Relaxed structures: Zn0.0625Cd0.9375Se/Hg0.6875Cd0.25Mg0.0625Se on Zn0.125Cd0.875Se(001)

Each layer is strained to the substrate's lattice, and an alloy is one quasirandom cell.

Bulk Hg0.6875Cd0.25Mg0.0625Se, strained in its (001) plane (4 Cd, 11 Hg, 1 Mg and 16 Se atoms), relaxed in r2SCAN+rVV10:
32
Lattice="8.5659 0 0 0 8.5659 0 0 0 12.5083" pbc="T T T"
Hg 0.004 0.001 0.797
Cd 4.278 0 0.768
Hg 0.008 4.282 0.81
Mg 4.282 4.283 0.761
Se 6.406 0 2.338
Se 2.216 4.265 2.3
Se 6.359 4.283 2.287
Se 2.16 0.013 2.352
Cd 2.141 2.156 3.897
Hg 6.398 2.158 3.897
Hg 2.157 6.405 3.889
Hg 6.412 6.408 3.893
Se 8.565 2.147 5.443
Se 4.257 2.143 5.484
Se 0.002 6.419 5.45
Se 4.285 6.422 5.497
Hg 0.003 0.002 7.03
Cd 4.286 0.005 7.03
Hg 0.001 4.281 7.037
Cd 4.285 4.279 7.033
Se 2.157 0.001 8.6
Se 6.413 0.001 8.599
Se 2.155 4.284 8.595
Se 6.413 4.283 8.594
Hg 2.16 2.144 10.177
Hg 6.41 2.143 10.178
Hg 2.159 6.424 10.177
Hg 6.411 6.424 10.179
Se 0.003 2.142 11.728
Se 0.003 6.424 11.732
Se 4.285 2.185 11.792
Se 4.284 6.382 11.792

A superlattice of the two layers (28 Cd, 16 Hg, 2 Mg, 48 Se and 2 Zn atoms), relaxed in r2SCAN:
96
Lattice="8.5659 0 0 0 8.5659 0 0 0 37.1507" pbc="T T T"
Cd 4.28 0.003 0.739
Zn 8.563 0.006 0.73
Cd 4.28 4.275 0.741
Cd 8.563 4.278 0.71
Se 2.022 0.001 2.157
Se 6.537 0.001 2.155
Se 2.132 4.281 2.267
Se 6.428 4.279 2.264
Cd 2.12 2.111 3.769
Cd 6.442 2.11 3.768
Cd 2.12 6.454 3.766
Cd 6.44 6.453 3.763
Se 4.281 2.133 5.306
Se 8.564 2.14 5.34
Se 4.281 6.431 5.303
Se 8.562 6.424 5.337
Cd 4.282 4.283 6.876
Cd 8.565 4.283 6.887
Cd 4.282 8.565 6.869
Cd 8.565 8.564 6.878
Se 2.141 -0.001 8.417
Se 6.423 -0.001 8.418
Se 2.134 4.282 8.449
Se 6.431 4.282 8.449
Cd 2.109 2.123 9.99
Cd 6.457 2.123 9.99
Cd 2.109 6.442 9.99
Cd 6.457 6.442 9.989
Se 4.284 2.14 11.488
Se 4.284 6.426 11.487
Se 0 2.024 11.601
Se 0 6.542 11.601
Zn 0.001 0 13.037
Cd 4.285 0 13.033
Cd 0 4.283 13.014
Cd 4.285 4.283 13.02
Se 2.035 0 14.457
Se 6.534 0 14.46
Se 2.144 4.284 14.555
Se 6.425 4.285 14.558
Cd 2.141 2.114 16.06
Cd 6.429 2.114 16.062
Cd 2.139 6.454 16.061
Cd 6.43 6.454 16.067
Se 0.003 2.139 17.608
Se 4.284 2.176 17.624
Se 0.004 6.43 17.614
Se 4.283 6.396 17.626
Cd 4.28 0.003 19.139
Mg 4.28 4.287 19.105
Hg 0.007 0.003 19.193
Hg 0.008 4.283 19.198
Se 2.17 0.016 20.736
Se 6.401 0.001 20.721
Se 2.23 4.266 20.668
Se 6.344 4.283 20.653
Cd 2.145 2.163 22.279
Hg 6.394 2.163 22.277
Hg 2.161 6.404 22.269
Hg 6.409 6.404 22.273
Se 8.564 2.148 23.825
Se 0.002 6.418 23.832
Se 4.257 2.143 23.873
Se 4.285 6.423 23.884
Hg 0.004 0.002 25.422
Cd 4.287 0.004 25.423
Hg 0.002 4.281 25.427
Cd 4.286 4.279 25.422
Se 2.16 0.001 27
Se 6.412 0.001 26.999
Se 2.158 4.283 26.987
Se 6.412 4.282 26.986
Hg 2.17 2.148 28.581
Hg 6.401 2.148 28.582
Hg 2.168 6.419 28.58
Hg 6.402 6.419 28.581
Se 0.003 2.15 30.12
Se 0.003 6.415 30.124
Se 4.285 2.205 30.216
Se 4.284 6.364 30.214
Hg 0.004 0 31.685
Cd 4.281 0 31.676
Hg 0.004 4.282 31.724
Mg 4.279 4.286 31.731
Se 2.153 0.01 33.246
Se 6.417 0 33.236
Se 6.379 4.283 33.241
Se 2.191 4.266 33.251
Cd 2.1 2.129 34.82
Hg 6.446 2.134 34.83
Hg 2.11 6.428 34.821
Hg 6.458 6.432 34.825
Se 4.256 2.142 36.35
Se 0.007 2.029 36.443
Se 4.283 6.42 36.366
Se 0.001 6.537 36.456
